Relaxed point defects in CdSiP2 (I-42d)

Each is one defect in a periodic cell, named by the atoms that it adds and removes. Nearby atoms may have rearranged, and its site needn't be the most stable one. Unless it was free, the lattice is the bulk crystal's, which may come from another functional.

One Cd vacancy (Cd15P32Si16, net moment 1.8 μB), relaxed in r2SCAN:
63
Lattice="-11.3875 0 0 0 -11.3875 0 17.0813 17.0813 10.4838" pbc="T T T"
Si -2.829 -8.548 0.009
Cd -5.694 -5.694 0
Cd 0 -5.694 0.007
Si -8.559 -2.84 0.009
P -1.62 -1.329 1.157
P 1.62 1.329 1.157
P -7.385 -7.134 1.313
P -1.682 -7.116 1.325
P -4.002 -4.253 1.313
P 1.682 -4.272 1.325
P -7.37 -1.429 1.313
P -4.018 1.429 1.313
Cd -0.025 -2.77 2.542
Cd 0.025 2.77 2.542
Si -2.839 -5.682 2.624
Si 2.839 -5.705 2.624
Cd -5.695 -2.846 2.636
Si -2.819 -0.018 2.565
Si 2.819 0.018 2.565
Cd -5.692 2.846 2.636
P -1.405 -4.498 3.912
P 4.264 -4.543 3.935
P -4.252 -1.158 3.922
P 1.426 -1.156 3.913
P -1.426 1.156 3.913
P 4.252 1.158 3.922
P -4.264 4.543 3.935
P 1.405 4.498 3.912
Cd 2.842 -2.84 5.23
Si 0 0 5.227
Si 5.694 0 5.239
Cd -2.842 2.84 5.23
Si 0 5.694 5.239
Cd 2.853 2.852 5.25
Si 5.694 5.694 5.254
Cd 8.535 8.536 5.25
P 1.15 1.429 6.547
P 10.237 9.958 6.547
P 6.853 1.438 6.558
P 4.539 4.266 6.567
P 10.193 4.288 6.567
P 1.195 7.099 6.567
P 6.848 7.121 6.567
P 4.534 9.949 6.558
Cd 2.85 11.394 7.847
Cd 8.538 11.381 7.847
Si 5.71 2.87 7.913
Si 11.376 2.854 7.859
Cd 2.915 5.709 7.932
Cd 8.473 5.679 7.932
Si 5.677 8.518 7.913
Si 11.399 8.533 7.859
P 12.808 4.009 9.16
P 9.967 7.379 9.16
P 7.123 9.709 9.173
P 12.83 9.698 9.167
P 4.264 13.066 9.173
P 9.946 13.077 9.167
P 7.043 4.065 9.306
P 4.345 7.323 9.306
Cd 11.388 5.694 10.474
Si 8.529 8.516 10.48
Si 14.246 14.259 10.48
